Relaxed surfaces of ZnIr3 (P63/mmc)

Miller indices refer to the conventional cell with roughly a = 5.5 Å, c = 4.4 Å. A slab's termination, or an adsorbate's site, needn't be the most stable one. Unless it was free, the lattice is the bulk crystal's, which may come from another functional.

A (10-10) slab (12 Ir and 4 Zn atoms), relaxed in r2SCAN:
16
Lattice="4.3849 0 0 0 5.4481 0 0 0 22.2213" pbc="T T F"
Zn 1.096 2.724 7.122
Ir 1.096 0 7.463
Ir 3.289 1.445 7.873
Ir 3.289 4.003 7.873
Ir 1.096 1.424 9.609
Ir 1.096 4.025 9.609
Ir 3.289 0 10.25
Zn 3.289 2.724 10.34
Zn 1.096 0 11.881
Ir 1.096 2.724 11.971
Ir 3.289 1.3 12.613
Ir 3.289 4.148 12.613
Ir 1.096 1.279 14.349
Ir 1.096 4.169 14.349
Ir 3.289 2.724 14.759
Zn 3.289 0 15.1

A (10-10) slab with H added as an adsorbate (1 H, 24 Ir and 8 Zn atoms), relaxed in r2SCAN with the first 16 atoms held:
33
Lattice="4.3849 5.4481 0 -4.3849 5.4481 0 0 0 22.2213" pbc="T T F"
Zn 1.096 2.724 5.872
Zn 1.096 8.172 5.872
Ir -3.289 5.448 6.213
Ir 1.096 5.448 6.213
Ir -1.096 1.445 6.623
Ir -1.096 4.003 6.623
Ir -1.096 6.893 6.623
Ir -1.096 9.451 6.623
Ir 1.096 1.424 8.359
Ir 1.096 4.025 8.359
Ir 1.096 6.872 8.359
Ir 1.096 9.473 8.359
Ir -1.096 5.448 9
Ir 3.289 5.448 9
Zn -1.096 2.724 9.09
Zn -1.096 8.172 9.09
Zn -3.292 5.435 10.627
Zn 1.098 5.451 10.622
Ir 1.103 2.729 10.72
Ir 1.085 8.177 10.718
Ir 3.292 6.753 11.348
Ir 3.277 4.138 11.377
Ir -1.075 4.154 11.379
Ir -1.109 6.751 11.351
Ir -3.247 4.146 13.092
Ir 1.096 4.166 13.118
Ir -3.282 6.684 13.068
Ir 1.109 6.725 13.075
Ir -1.085 2.683 13.525
Ir -1.032 8.142 13.553
Zn 3.317 5.442 13.821
Zn -1.08 5.443 13.857
H 1.948 3.351 14.428

A (10-10) slab with H added as an adsorbate (1 H, 24 Ir and 8 Zn atoms), relaxed in r2SCAN with the first 16 atoms held:
33
Lattice="4.3849 5.4481 0 -4.3849 5.4481 0 0 0 22.2213" pbc="T T F"
Zn 1.096 2.724 5.872
Zn 1.096 8.172 5.872
Ir -3.289 5.448 6.213
Ir 1.096 5.448 6.213
Ir -1.096 1.445 6.623
Ir -1.096 4.003 6.623
Ir -1.096 6.893 6.623
Ir -1.096 9.451 6.623
Ir 1.096 1.424 8.359
Ir 1.096 4.025 8.359
Ir 1.096 6.872 8.359
Ir 1.096 9.473 8.359
Ir -1.096 5.448 9
Ir 3.289 5.448 9
Zn -1.096 2.724 9.09
Zn -1.096 8.172 9.09
Zn -3.287 5.442 10.629
Zn 1.098 5.454 10.629
Ir 1.106 2.724 10.727
Ir 1.091 8.172 10.714
Ir -1.085 4.148 11.362
Ir 3.28 4.143 11.362
Ir 3.3 6.749 11.362
Ir -1.105 6.753 11.362
Ir -3.269 4.162 13.09
Ir 1.085 4.19 13.101
Ir -3.299 6.706 13.101
Ir 1.116 6.734 13.09
Ir -1.122 2.724 13.524
Ir -1.026 8.172 13.534
Zn 3.3 5.441 13.847
Zn -1.085 5.455 13.847
H 1.696 2.724 14.206
